Relaxed surfaces of In4Se3 (Pnnm)

Miller indices refer to the conventional cell with roughly a = 12.5 Å, b = 15.6 Å, c = 4.1 Å. A slab's termination, or an adsorbate's site, needn't be the most stable one. Unless it was free, the lattice is the bulk crystal's, which may come from another functional.

A (010) slab (16 In and 12 Se atoms), relaxed in r2SCAN+rVV10:
28
Lattice="4.0987 0 0 0 12.3687 0 0 0 31.9647" pbc="T T F"
Se 2.049 1.965 7.225
In 2.049 4.813 7.557
In 0 1.752 8.848
Se 0 4.331 9.83
In 0 0.416 11.275
In 2.049 4.319 11.653
Se 0 8.037 11.674
Se 2.049 1.796 12.494
In 0 10.411 12.784
In 2.049 6.793 12.943
Se 2.049 10.533 14.529
Se 0 4.256 14.843
In 0 1.329 14.926
In 2.049 7.937 15.466
In 2.049 4.431 16.498
In 0 11.04 17.039
Se 0 8.113 17.121
Se 2.049 1.836 17.435
In 2.049 5.576 19.021
In 0 1.958 19.18
Se 2.049 10.573 19.471
Se 0 4.332 20.29
In 2.049 8.05 20.312
In 0 11.952 20.69
Se 0 8.038 22.135
In 0 10.617 23.116
In 2.049 7.556 24.408
Se 2.049 10.404 24.74

A (301) slab (64 In and 48 Se atoms), relaxed in r2SCAN+rVV10 with the first 44 atoms held:
112
Lattice="15.3017 0 0 0 17.4408 0 0 0 25.8624" pbc="T T F"
Se 4.137 6.004 11.237
Se 3.514 14.725 11.237
In 10.505 0.169 11.259
Se 9.114 5.895 11.346
In 12.448 8.889 11.259
Se 13.838 14.615 11.346
Se 14.14 5.849 11.392
Se 8.812 14.569 11.392
Se 1.464 2.723 11.609
Se 6.489 2.769 11.564
Se 6.187 11.444 11.609
Se 1.161 11.489 11.564
Se 11.788 2.613 11.719
In 2.854 8.449 11.697
Se 11.165 11.334 11.719
In 4.797 17.169 11.697
In 6.508 7.75 12.392
In 1.143 16.47 12.392
In 0.5 7.412 12.728
In 7.151 16.132 12.728
In 10.862 7.26 12.879
In 12.091 15.98 12.879
In 3.211 4.248 12.983
In 4.44 12.968 12.983
In 8.151 4.096 13.134
In 14.801 12.816 13.134
In 14.159 3.758 13.471
In 8.794 12.478 13.471
Se 3.514 0.174 14.144
Se 4.137 8.894 14.144
In 10.505 3.059 14.166
In 12.448 11.779 14.166
Se 8.812 0.018 14.299
Se 13.838 0.064 14.253
Se 14.14 8.738 14.299
Se 9.114 8.784 14.253
Se 1.464 5.613 14.516
Se 6.489 5.659 14.471
Se 6.187 14.333 14.516
Se 1.161 14.379 14.471
In 4.797 2.618 14.604
Se 11.788 5.503 14.625
In 2.854 11.338 14.604
Se 11.165 14.223 14.625
In 13.965 8.68 6.771
In 8.989 17.396 6.769
Se 14.095 5.524 7.141
Se 8.858 14.241 7.141
In 4.796 6.77 8.227
In 2.852 15.492 8.227
Se 4.138 2.893 8.369
Se 8.841 2.925 8.404
Se 3.512 11.614 8.369
Se 14.112 11.644 8.404
In 8.624 6.847 8.482
In 14.327 15.565 8.483
Se 1.105 8.528 8.702
Se 11.528 8.451 8.725
Se 6.547 17.25 8.701
Se 11.422 17.17 8.724
Se 1.03 0.137 8.769
Se 6.617 8.858 8.767
In 12.243 5.969 8.852
In 10.708 14.689 8.855
In 0.346 6.093 9.128
In 7.304 14.814 9.128
In 6.49 4.359 9.259
In 1.16 13.08 9.259
In 14.468 2.391 9.532
In 8.483 11.108 9.53
In 2.514 4.503 9.569
In 5.137 13.222 9.571
In 10.584 4.092 9.937
In 12.369 12.811 9.938
In 3.111 1.179 10.082
In 4.537 9.9 10.082
In 8.137 1.155 10.276
In 14.817 9.874 10.276
In 7.166 1.632 15.586
In 0.485 10.353 15.586
In 12.187 1.606 15.781
In 10.762 10.329 15.78
In 2.933 7.416 15.925
In 4.718 16.136 15.925
In 0.833 0.4 16.334
In 10.165 7.005 16.293
In 6.818 9.117 16.33
In 12.788 15.725 16.292
In 14.141 7.149 16.604
In 8.81 15.867 16.603
In 7.997 5.414 16.734
In 14.955 14.134 16.735
In 4.592 5.538 17.008
In 3.057 14.259 17.008
Se 14.268 2.649 17.095
Se 3.875 3.057 17.137
Se 8.681 11.37 17.093
Se 3.771 11.778 17.139
Se 8.754 2.979 17.161
Se 14.198 11.698 17.162
In 0.974 4.66 17.381
In 6.676 13.382 17.379
Se 1.19 8.583 17.458
Se 11.788 8.615 17.493
Se 6.46 17.303 17.458
Se 11.162 17.333 17.493
In 12.448 4.739 17.634
In 10.504 13.456 17.636
Se 6.443 5.982 18.721
Se 1.207 14.708 18.721
In 6.313 2.829 19.092
In 1.337 11.552 19.094

A (121) slab (48 In and 36 Se atoms), relaxed in r2SCAN+rVV10 with the first 34 atoms held:
84
Lattice="13.0302 0 0 2.5785 17.1666 0 0 0 25.8337" pbc="T T F"
Se 2.949 8.107 10.842
In 2.253 3.991 10.912
In 11.682 2.089 11.028
In 9.221 4.496 11.337
In 5.62 2.594 11.453
Se 7.503 15.644 11.524
Se 8.027 1.373 11.728
Se 1.451 1.652 11.847
Se 14.018 16.2 11.806
In 13.424 12.069 11.907
In 6.457 12.71 12.064
In 3.339 15.021 12.081
In 3.642 5.881 12.389
In 12.036 14.376 12.564
In 9.854 16.117 12.638
Se 6.361 9.422 12.779
Se 12.937 9.682 12.934
Se 9.255 12.306 12.9
Se 2.801 12.566 13.055
In 12.338 5.871 13.196
In 10.157 7.613 13.27
In 5.521 16.107 13.444
In 5.823 6.967 13.753
In 2.706 9.278 13.769
In 8.768 9.919 13.927
Se 5.133 3.17 13.987
Se 8.174 5.788 14.027
Se 11.587 3.448 14.106
Se 1.659 6.344 14.31
In 0.964 2.228 14.38
In 10.393 0.325 14.496
In 7.932 2.733 14.805
In 4.33 0.83 14.921
Se 6.214 13.881 14.992
Se 1.154 7.088 7.114
In 12.925 4.333 7.587
Se 6.175 0.305 7.912
In 3.326 6.014 7.974
Se 12.745 1.051 8.286
Se 2.67 3.515 8.342
In 8.007 14.532 8.489
In 14.505 13.999 8.948
In 13.472 16.545 9.048
In 4.412 17.124 9.238
In 5.377 7.146 9.432
Se 7.663 11.365 9.365
Se 10.727 14.193 9.411
In 10.786 17.1 9.374
Se 14.3 11.493 9.453
In 13.626 7.678 9.601
Se 4.078 14.465 9.559
In 4.438 0.689 9.845
In 7.333 8.965 10.271
In 10.067 11.821 10.326
In 11.607 9.449 10.365
In 4.042 11.067 10.447
Se 6.493 4.931 10.55
Se 12.888 5.236 10.619
Se 9.579 7.613 10.562
Se 9.304 16.752 15.214
Se 12.614 14.375 15.272
Se 2.669 17.057 15.284
In 5.121 10.921 15.387
In 12.126 10.167 15.508
In 10.585 12.539 15.469
In 14.859 13.023 15.562
In 2.146 4.133 15.989
In 8.567 14.31 16.233
Se 5.084 7.523 16.275
Se 11.466 7.795 16.423
Se 7.892 10.495 16.38
In 3.785 14.842 16.402
In 11.406 4.888 16.459
Se 14.529 10.623 16.469
In 4.751 4.864 16.596
In 8.721 5.443 16.785
In 7.687 7.989 16.885
In 1.155 7.456 17.345
Se 3.914 1.306 17.491
Se 6.869 3.771 17.548
Se 13.439 4.517 17.921
In 5.836 15.974 17.86
In 6.689 0.489 18.247
Se 8.008 14.9 18.719

A (120) slab (32 In and 24 Se atoms), relaxed in r2SCAN+rVV10 with the first 20 atoms held:
56
Lattice="4.0987 0 0 0 29.0875 0 0 0 27.2883" pbc="T T F"
Se 2.049 16.189 11.413
Se 2.049 20.324 11.561
In 2.049 26.799 12.045
In 2.049 22.918 12.076
In 0 1.225 12.286
Se 0 12.792 12.399
In 2.049 9.988 12.655
Se 0 8.115 13.004
In 0 18.717 13.354
Se 2.049 0.209 13.612
Se 2.049 4.73 13.677
In 0 15.309 13.934
Se 0 25.912 14.284
In 2.049 24.038 14.634
Se 0 21.234 14.889
In 0 3.714 15.002
In 2.049 7.228 15.243
In 2.049 11.108 15.212
Se 2.049 13.702 15.728
Se 2.049 17.838 15.875
Se 2.049 23.269 7.173
Se 0 15.164 7.633
In 0 4.687 7.795
Se 0 11.072 8.28
In 2.049 13.507 8.365
In 0 22.206 8.371
In 2.049 0.18 8.479
In 2.049 25.706 9.013
Se 2.049 3.098 9.269
Se 2.049 7.451 9.293
In 0 16.877 9.74
In 0 19.767 9.74
In 2.049 10.121 9.78
Se 0 28.465 10.362
Se 0 23.823 10.584
In 0 6.596 10.826
In 2.049 13.55 11.047
In 0 3.77 11.131
In 0 1.169 16.157
In 2.049 20.476 16.241
In 0 27.43 16.462
Se 0 10.203 16.704
Se 0 5.561 16.926
In 0 14.26 17.548
In 0 17.149 17.548
In 2.049 23.905 17.509
Se 2.049 1.841 18.019
Se 2.049 26.576 17.995
In 2.049 8.32 18.276
In 2.049 4.759 18.809
In 0 11.82 18.917
In 2.049 20.519 18.924
Se 0 22.955 19.008
In 0 0.252 19.493
Se 0 18.862 19.655
Se 2.049 10.757 20.115

A (310) slab (48 In and 36 Se atoms), relaxed in r2SCAN+rVV10 with the first 28 atoms held:
84
Lattice="4.0987 0 0 0 47.5423 0 0 0 25.8814" pbc="T T F"
Se 2.049 24.455 11.151
In 2.049 35.143 11.391
In 2.049 38.927 11.393
Se 0 32.475 11.511
Se 0 46.206 11.535
In 0 22.797 11.714
In 2.049 30.759 11.857
In 0 9.164 11.986
In 0 15.318 11.993
Se 2.049 6.765 12.194
Se 2.049 19.619 12.521
In 2.049 42.708 12.532
In 0 17.971 12.793
Se 0 27.606 12.756
In 0 3.24 13.089
Se 0 41.147 13.125
In 2.049 26.045 13.349
Se 2.049 1.592 13.361
Se 2.049 14.445 13.687
In 0 5.893 13.889
In 0 12.046 13.895
In 2.049 37.994 14.024
In 0 45.956 14.167
Se 0 22.547 14.347
Se 0 36.277 14.37
In 2.049 29.826 14.489
In 2.049 33.61 14.49
Se 2.049 44.298 14.73
Se 0 47.276 7.09
Se 2.049 38.582 7.178
In 2.049 7.112 7.322
Se 0 12.25 7.699
In 0 30.026 7.656
Se 2.049 21.559 8.126
In 0 37.041 8.076
In 0 23.753 8.15
Se 2.049 34.941 8.246
In 2.049 2.125 8.261
In 2.049 46.242 8.326
In 2.049 10.635 8.589
Se 0 42.225 8.602
In 0 32.946 8.659
Se 0 8.714 8.909
Se 2.049 16.366 9.141
In 2.049 40.533 9.109
In 0 17.926 9.468
Se 2.049 29.352 9.616
In 2.049 5.333 9.835
In 0 20.75 9.755
In 0 27.095 9.876
In 2.049 44.008 10.055
In 0 13.213 10.165
Se 0 3.456 10.413
Se 0 37.252 10.667
In 2.049 0.451 10.891
Se 2.049 11.61 11.045
Se 2.049 9.6 14.837
In 2.049 20.76 14.99
Se 0 31.501 15.214
Se 0 17.755 15.468
In 0 7.998 15.716
In 2.049 24.745 15.826
In 2.049 15.878 16.046
In 0 41.658 16.006
In 0 0.461 16.126
Se 2.049 39.401 16.265
In 0 3.284 16.413
Se 2.049 4.844 16.741
In 2.049 28.22 16.773
Se 0 12.496 16.972
In 0 35.806 17.223
In 2.049 10.576 17.293
Se 0 26.528 17.28
In 2.049 19.086 17.62
In 2.049 22.511 17.556
Se 2.049 33.812 17.635
In 0 45 17.731
In 0 31.712 17.805
Se 2.049 47.194 17.756
Se 0 8.96 18.183
In 0 38.727 18.225
In 2.049 14.098 18.559
Se 2.049 30.171 18.704
Se 0 21.476 18.791

A (100) slab (16 In and 12 Se atoms), relaxed in r2SCAN+rVV10:
28
Lattice="4.0987 0 0 0 15.3017 0 0 0 26.0873" pbc="T T F"
In 0 8.238 7.985
In 0 12.537 7.984
Se 2.049 1.455 8.6
In 0 4.133 8.552
Se 2.049 10.973 8.553
Se 2.049 6.237 8.679
In 0 15.202 8.657
Se 0 8.868 11.012
Se 0 13.817 11.028
In 2.049 12.006 11.113
In 2.049 7.212 11.155
Se 0 3.559 11.406
In 2.049 1.346 11.796
In 2.049 4.908 12.693
In 2.049 10.394 13.395
In 2.049 13.956 14.292
Se 0 11.743 14.681
In 2.049 8.089 14.933
In 2.049 3.295 14.975
Se 0 1.485 15.059
Se 0 6.433 15.075
In 0 0.099 17.43
Se 2.049 9.065 17.408
Se 2.049 4.328 17.534
In 0 11.169 17.536
Se 2.049 13.847 17.487
In 0 2.765 18.103
In 0 7.064 18.103

A (131) slab (64 In and 48 Se atoms), relaxed in r2SCAN+rVV10 with the first 42 atoms held:
112
Lattice="13.0302 0 0 3.8678 19.2452 0 0 0 28.3134" pbc="T T F"
Se 4.029 4.35 11.42
Se 6.669 17.227 11.482
Se 5.527 10.88 11.596
In 6.574 13.865 11.593
In 9.854 1.55 11.712
In 12.636 14.466 11.863
In 5.521 1.395 12.503
In 6.22 8.412 12.717
In 2.972 14.585 13.357
In 1.886 8.257 13.508
In 9.035 15.187 13.627
Se 10.082 18.171 13.624
Se 8.94 11.825 13.738
In 12.972 2.567 13.788
Se 7.712 5.457 13.799
In 12.735 9.956 13.895
Se 2.486 12.053 13.937
In 3.543 4.46 14.017
Se 14.165 5.709 13.967
Se 16.597 18.667 14.003
In 5.918 17.458 14.06
Se 9.316 1.738 14.347
In 6.909 2.987 14.297
Se 10.753 8.025 14.311
In 8.402 9.234 14.253
Se 11.834 14.64 14.376
In 14.614 16.736 14.419
Se 2.74 1.99 14.514
In 10.51 4.88 14.526
Se 5.38 14.868 14.575
Se 4.238 8.521 14.689
In 5.284 11.505 14.686
In 12.433 18.435 14.806
In 11.347 12.107 14.957
In 8.099 18.281 15.597
In 4.931 6.052 15.81
In 14.713 12.226 16.45
In 13.627 5.897 16.601
In 7.746 12.828 16.721
Se 8.792 15.812 16.718
Se 7.65 9.465 16.831
Se 6.422 3.097 16.893
Se 8.824 3.605 7.27
In 2.402 7.694 7.72
Se 3.641 10.511 7.726
Se 2.21 4.287 7.815
Se 5.089 16.742 7.771
In 5.392 19.24 7.798
In 13.448 2.456 8.347
Se 5.202 6.791 8.257
In 5.837 9.317 8.321
Se 4.074 0.476 8.469
In 4.389 3.165 8.592
In 10.867 3.467 8.683
In 7.061 3.742 9.17
In 8.436 16.3 9.172
In 7.841 10.236 9.978
In 4.217 16.874 10.214
In 3.179 10.648 10.29
Se 7.498 1.309 10.545
In 1.191 5.044 10.686
Se 8.947 7.872 10.71
Se 10.267 14.292 10.715
In 10.834 17.676 10.674
In 4.849 6.808 10.882
Se 2.447 8.07 10.865
Se 3.815 14.369 10.862
In 3.321 0.568 11.047
Se 0.956 1.771 10.973
Se 10.556 4.133 11.235
In 8.089 5.4 11.167
Se 12.086 10.435 11.197
In 9.82 11.783 11.179
In 11.672 7.457 11.347
Se 13.337 16.931 11.326
In 14.187 12.217 11.356
In 15.822 18.956 11.365
In 11.527 7.736 16.949
Se 14.013 9.761 16.988
In 13.162 14.475 16.958
In 15.677 19.235 16.966
In 2.363 2.047 17.146
Se 12.925 3.314 17.079
In 4.5 14.909 17.134
Se 15.264 16.257 17.116
Se 9.495 5.676 17.34
In 7.131 6.879 17.267
In 5.603 0.639 17.431
Se 11.873 18.622 17.449
Se 10.504 12.323 17.452
In 9.26 2.403 17.627
In 3.486 9.016 17.64
Se 4.052 12.401 17.599
Se 5.372 18.821 17.603
Se 2.954 6.138 17.768
In 11.14 16.044 18.023
In 10.102 9.818 18.099
In 6.478 16.456 18.336
In 3.39 3.705 19.144
In 5.883 10.392 19.141
In 12.615 3.98 19.63
In 6.063 4.282 19.721
Se 6.378 6.971 19.845
In 10.034 4.991 19.966
In 8.483 17.376 19.993
Se 5.249 0.656 20.056
Se 8.242 3.16 20.499
In 8.927 7.453 20.515
Se 9.23 9.95 20.543
Se 10.678 16.181 20.587
In 11.918 18.998 20.593
Se 1.628 3.842 21.043

A (031) slab (64 In and 48 Se atoms), relaxed in r2SCAN+rVV10 with the first 48 atoms held:
112
Lattice="12.3687 0 0 0 19.63 0 0 0 26.4932" pbc="T T F"
Se 1.94 9.739 10.922
In 4.888 9.753 10.933
In 1.297 19.568 10.933
Se 4.245 19.554 10.922
Se 1.875 3.254 10.968
Se 4.464 6.621 11.046
Se 4.309 13.069 10.968
Se 1.72 16.436 11.046
In 12.058 7.136 11.459
In 6.495 16.951 11.459
In 5.874 4.338 11.839
In 0.311 14.153 11.839
Se 10.649 4.852 12.253
Se 8.059 8.219 12.33
Se 7.904 14.667 12.253
Se 10.494 18.034 12.33
Se 8.124 1.734 12.377
In 11.072 1.72 12.365
In 7.481 11.535 12.365
Se 10.429 11.549 12.377
In 8.172 5.574 12.833
In 10.381 15.389 12.833
In 10.596 8.97 12.933
In 7.958 18.785 12.933
In 1.773 9.75 13.56
In 4.411 19.565 13.56
In 1.987 3.332 13.66
In 4.197 13.147 13.66
Se 1.94 7.171 14.117
In 4.888 7.186 14.128
In 1.297 17.001 14.128
Se 4.245 16.986 14.117
Se 1.875 0.686 14.163
Se 4.464 4.054 14.241
Se 4.309 10.501 14.163
Se 1.72 13.869 14.241
In 12.058 4.568 14.654
In 6.495 14.383 14.654
In 5.874 1.77 15.034
In 0.311 11.585 15.034
Se 10.649 2.284 15.448
Se 7.904 12.099 15.448
Se 8.059 5.652 15.525
Se 10.494 15.467 15.525
In 7.481 8.968 15.56
Se 10.429 8.982 15.572
Se 8.124 18.797 15.572
In 11.072 18.783 15.56
Se 4.138 2.578 7.725
Se 2.046 12.393 7.725
In 4.509 5.111 7.759
Se 1.947 5.986 7.759
Se 4.622 9.372 7.81
In 1.675 14.926 7.759
Se 4.238 15.801 7.759
Se 1.562 19.187 7.81
In 0.973 2.608 7.933
In 2.189 8.633 7.897
In 5.212 12.423 7.933
In 3.996 18.448 7.897
In 6.369 0.027 8.724
In 6.009 7.203 8.715
In 12.184 9.842 8.724
In 0.175 17.018 8.715
Se 10.711 7.56 9.042
Se 7.842 17.375 9.042
Se 10.559 1.167 9.191
Se 7.95 4.467 9.185
In 10.715 4.476 9.161
Se 7.994 10.982 9.191
In 7.838 14.291 9.161
Se 10.603 14.282 9.185
In 8.115 1.973 9.715
In 8.317 8.423 9.67
In 10.439 11.788 9.715
In 10.236 18.238 9.67
In 4.401 2.539 10.351
In 1.784 12.354 10.351
In 1.965 5.888 10.46
In 4.219 15.703 10.46
In 8.149 3.018 16.033
In 10.404 12.833 16.033
In 10.585 6.367 16.143
In 7.968 16.182 16.143
In 2.133 0.483 16.823
In 1.93 6.933 16.779
In 4.051 10.298 16.823
In 4.254 16.748 16.779
Se 1.766 4.439 17.308
In 4.531 4.43 17.332
Se 4.375 7.738 17.302
In 1.654 14.245 17.332
Se 4.418 14.254 17.308
Se 1.81 17.553 17.302
Se 4.527 1.346 17.451
Se 1.658 11.161 17.451
In 12.194 1.703 17.778
In 0.185 8.879 17.769
In 6.36 11.518 17.778
In 6 18.694 17.769
In 8.373 0.272 18.596
In 7.157 6.297 18.56
In 10.18 10.087 18.596
In 11.396 16.112 18.56
Se 8.131 2.92 18.734
In 10.694 3.795 18.734
Se 7.747 9.349 18.684
Se 10.422 12.735 18.734
In 7.86 13.61 18.734
Se 10.807 19.164 18.684
Se 10.323 6.327 18.768
Se 8.23 16.142 18.768

A (221) slab (64 In and 48 Se atoms), relaxed in r2SCAN+rVV10:
112
Lattice="14.8386 0 0 4.5286 16.758 0 0 0 28.457" pbc="T T F"
Se 6.601 1.401 7.047
In 10.08 15.585 7.518
In 3.837 1.884 8.023
Se 15.324 7.42 7.956
In 13.841 4.754 8.105
Se 9.048 12.442 8.263
Se 13.124 1.542 8.797
In 8.268 0.969 8.87
Se 6.854 5.929 9.107
In 10.925 0.252 9.207
Se 12.448 14.845 9.2
In 2.246 6.394 9.539
In 16.055 14.324 9.603
Se 1.354 3.885 9.67
In 5.485 3.607 9.768
In 8.509 10.472 9.751
In 11.126 12.71 9.926
Se 15.394 11.865 10.127
In 14.16 8.131 10.167
Se 10.057 8.525 10.246
Se 4.39 0.029 10.311
In 14.634 0.301 10.435
In 4.81 6.857 10.394
In 12.314 10.189 10.352
In 7.403 14.153 10.422
In 8.898 5.644 10.933
Se 18.45 14.521 10.913
Se 7.672 2.418 11.041
Se 12.947 5.821 11.037
In 11.169 3.159 11.166
Se 6.701 10.987 11.543
In 2.223 0.853 11.63
In 17.708 10.992 11.627
Se 16.287 8.161 11.778
In 15.008 4.287 11.96
Se 15.133 16.675 12.034
In 6.348 0.35 12.076
In 12.809 15.131 12.105
Se 9.788 13.41 12.155
In 5.712 8.612 12.314
In 14.093 12.688 12.323
Se 4.687 4.804 12.396
Se 13.696 2.119 12.691
In 9.961 8.568 13.103
Se 13.079 10.354 13.11
In 17.15 15.344 13.138
In 8.921 11.173 13.226
In 3.24 2.804 13.321
Se 7.7 7.141 13.291
In 11.962 6.645 13.39
Se 6.601 15.471 13.428
In 16.296 6.077 13.634
In 5.089 12.891 13.88
In 6.996 4.204 14.04
Se 16.227 12.932 13.958
Se 10.794 4.313 14.11
Se 5.297 1.3 14.347
In 9.096 1.41 14.417
Se 4.393 9.44 14.499
In 15.531 9.481 14.577
In 19.163 16.295 14.823
Se 14.019 6.901 15.029
In 12.851 2.809 15.136
In 8.658 15.727 15.067
In 11.699 11.199 15.231
Se 12.92 15.231 15.166
In 3.47 7.027 15.319
Se 7.541 12.017 15.347
In 10.659 13.803 15.354
Se 2.395 3.495 15.766
Se 11.405 0.81 16.061
In 6.527 9.684 16.134
In 14.908 13.759 16.143
Se 10.832 8.962 16.302
In 9.743 5.264 16.381
Se 5.487 5.697 16.423
In 7.811 7.241 16.352
In 1.083 1.326 16.497
Se 4.333 14.21 16.679
In 13.868 4.76 16.827
In 17.75 11.38 16.83
Se 13.919 11.385 16.914
In 4.922 2.454 17.291
Se 8.419 3.196 17.416
Se 7.673 16.55 17.42
Se 2.17 7.851 17.544
In 11.722 16.728 17.524
In 1.457 5.312 18.022
In 13.217 8.219 18.035
Se 11.701 5.585 18.146
In 8.306 12.183 18.105
In 15.81 15.515 18.063
Se 10.563 13.847 18.211
Se 5.226 10.507 18.33
In 6.46 14.241 18.29
In 9.494 9.661 18.531
In 10.607 2.007 18.689
In 12.111 11.9 18.706
Se 14.738 1.729 18.787
In 4.565 8.048 18.854
In 18.374 15.977 18.918
In 5.166 5.362 19.25
Se 8.172 7.527 19.257
Se 13.766 16.443 19.35
In 7.824 4.645 19.587
Se 2.967 4.071 19.66
Se 11.572 9.93 20.194
In 2.251 0.859 20.352
In 12.255 3.73 20.434
Se 5.296 14.952 20.501
In 10.54 6.786 20.939
Se 9.49 4.212 21.41

A (410) slab (64 In and 48 Se atoms), relaxed in r2SCAN+rVV10 with the first 40 atoms held:
112
Lattice="4.0987 0 0 0 62.4441 0 0 0 26.5286" pbc="T T F"
Se 2.049 11.012 11.137
Se 0 41.926 11.133
Se 0 60.566 11.1
Se 2.049 28.733 11.223
In 0 26.325 11.278
In 2.049 40.33 11.625
In 2.049 57.011 11.872
In 0 8.572 12.22
Se 2.049 6.164 12.274
Se 2.049 23.885 12.361
Se 0 36.775 12.398
Se 0 55.415 12.365
In 0 14.713 12.619
In 0 22.194 12.817
In 0 2.589 12.943
In 2.049 44.03 13.004
Se 2.049 0.927 13.109
In 2.049 52.212 13.061
Se 0 31.866 13.232
In 2.049 47.807 13.246
In 2.049 34.535 13.283
Se 0 50.477 13.297
Se 2.049 18.971 13.42
In 2.049 30.131 13.468
In 2.049 38.312 13.525
In 0 17.309 13.586
In 0 60.149 13.711
In 0 5.186 13.91
Se 0 45.567 14.131
Se 0 26.927 14.164
Se 2.049 58.458 14.167
In 0 11.326 14.309
Se 2.049 13.734 14.254
In 2.049 25.331 14.656
In 2.049 42.013 14.903
Se 2.049 53.61 15.305
In 0 56.018 15.251
Se 2.049 8.886 15.392
Se 0 21.777 15.429
Se 0 40.417 15.395
Se 0 61.675 6.463
Se 2.049 47.979 7.046
In 2.049 15.026 7.324
Se 2.049 25.761 7.489
In 2.049 60.864 7.726
In 0 46.442 7.767
Se 2.049 44.349 7.948
In 2.049 10.907 7.984
In 0 34.701 8.012
Se 0 56.936 8.137
Se 0 13.094 8.184
In 0 41.705 8.241
In 0 27.167 8.254
In 2.049 6.91 8.984
Se 0 8.483 9.021
Se 2.049 21.216 8.995
In 2.049 55.423 9.016
In 0 23.603 9.147
Se 0 51.722 9.063
Se 2.049 39.011 9.276
In 0 29.648 9.596
In 2.049 58.734 9.603
In 0 37.228 9.655
In 2.049 49.271 9.711
Se 2.049 16.045 10.086
Se 0 2.817 10.207
In 2.049 4.448 10.162
In 0 17.705 10.316
Se 2.049 33.934 10.275
In 2.049 52.841 10.29
Se 0 46.827 10.422
In 2.049 62.421 10.399
In 2.049 45.039 10.465
In 0 20.512 10.57
In 0 32.258 10.582
In 0 12.666 10.76
In 0 7.233 15.769
In 0 50.084 15.947
In 0 61.83 15.959
In 2.049 19.921 16.13
Se 0 35.515 16.107
In 2.049 37.304 16.064
In 0 2.194 16.212
In 2.049 29.501 16.238
Se 0 17.081 16.322
Se 2.049 48.408 16.254
Se 2.049 3.854 16.442
In 2.049 15.45 16.367
In 2.049 33.071 16.818
In 2.049 23.609 16.926
In 0 45.115 16.874
In 0 52.695 16.933
Se 2.049 43.332 17.253
In 0 58.739 17.382
Se 0 11.415 17.507
In 2.049 12.988 17.545
In 2.049 26.92 17.512
Se 0 30.621 17.466
Se 2.049 61.127 17.534
Se 0 6.804 18.345
In 0 40.638 18.288
In 0 55.176 18.274
Se 0 25.406 18.391
In 2.049 8.992 18.545
In 0 47.641 18.516
Se 2.049 37.994 18.58
In 2.049 21.478 18.803
In 0 35.901 18.761
Se 2.049 56.581 19.04
In 2.049 4.873 19.204
Se 2.049 34.364 19.483
Se 0 20.667 20.066

A (410) slab (64 In and 48 Se atoms), relaxed in r2SCAN+rVV10 with the first 44 atoms held:
112
Lattice="4.0987 0 0 0 62.4441 0 0 0 26.2166" pbc="T T F"
In 0 62.158 10.947
In 0 7.195 11.146
In 2.049 29.032 11.332
In 0 50.035 11.271
In 2.049 37.213 11.389
Se 2.049 48.373 11.437
Se 0 16.867 11.56
In 2.049 19.537 11.611
In 2.049 32.809 11.575
Se 0 35.478 11.625
Se 2.049 3.973 11.748
In 2.049 15.132 11.796
In 0 2.311 11.915
In 2.049 23.314 11.854
In 0 45.15 12.04
In 0 52.631 12.238
Se 0 11.929 12.493
Se 0 30.569 12.459
Se 2.049 43.459 12.496
In 0 58.772 12.637
Se 2.049 61.18 12.583
In 2.049 10.333 12.985
In 2.049 27.014 13.232
Se 2.049 38.611 13.634
In 0 41.019 13.579
Se 0 25.418 13.724
Se 2.049 56.332 13.721
Se 0 6.778 13.757
In 0 47.16 13.978
In 0 54.641 14.177
In 0 35.036 14.302
In 2.049 14.033 14.363
In 2.049 22.215 14.42
Se 2.049 33.374 14.468
Se 0 1.869 14.591
In 2.049 4.538 14.642
In 2.049 17.81 14.606
Se 0 20.479 14.656
In 2.049 0.134 14.827
Se 2.049 51.418 14.779
In 2.049 8.315 14.885
In 0 49.756 14.945
In 0 30.152 15.071
In 0 37.633 15.269
In 2.049 56.069 6.474
Se 0 38.706 7.432
Se 2.049 6.315 7.505
In 0 14.721 7.524
Se 0 54.292 7.569
In 0 8.555 7.687
Se 2.049 23.275 7.698
In 2.049 44.089 7.737
Se 0 32.054 7.968
Se 2.049 0.967 8.354
Se 2.049 19.544 8.488
In 0 21.702 8.467
In 2.049 52.474 8.523
In 0 2.542 8.599
In 2.049 47.515 8.597
Se 0 50.699 8.551
Se 2.049 58.332 8.67
In 0 17.55 8.754
In 2.049 34.307 8.765
In 2.049 38.498 8.945
In 0 5.345 9.002
In 2.049 30.774 9.103
Se 0 26.816 9.441
Se 0 45.411 9.433
Se 2.049 13.865 9.453
In 0 11.67 9.576
In 2.049 25.182 9.746
In 0 59.589 9.729
In 2.049 42.147 10.04
In 0 55.965 10.21
Se 2.049 8.897 10.704
Se 2.049 53.748 10.798
Se 0 40.438 10.965
Se 0 21.668 11.063
Se 0 15.679 15.154
Se 0 59.353 15.251
Se 2.049 46.043 15.419
Se 2.049 28.45 15.513
In 0 43.826 16.006
In 2.049 57.644 16.177
In 2.049 12.165 16.47
In 0 40.202 16.487
In 0 25.677 16.641
Se 0 10.531 16.775
Se 2.049 23.482 16.764
Se 0 54.38 16.783
In 2.049 6.573 17.113
In 0 32.002 17.215
In 2.049 61.293 17.271
In 2.049 3.04 17.452
In 0 19.797 17.462
Se 2.049 41.459 17.547
In 0 34.805 17.618
In 2.049 52.277 17.619
In 0 15.645 17.75
Se 2.049 17.803 17.729
In 2.049 47.317 17.693
Se 0 49.092 17.665
Se 2.049 36.38 17.862
Se 0 5.293 18.249
Se 2.049 14.072 18.518
In 0 28.792 18.529
In 2.049 55.702 18.479
Se 0 45.499 18.647
In 0 22.626 18.692
Se 2.049 31.032 18.712
Se 0 61.085 18.785
In 2.049 43.722 19.743
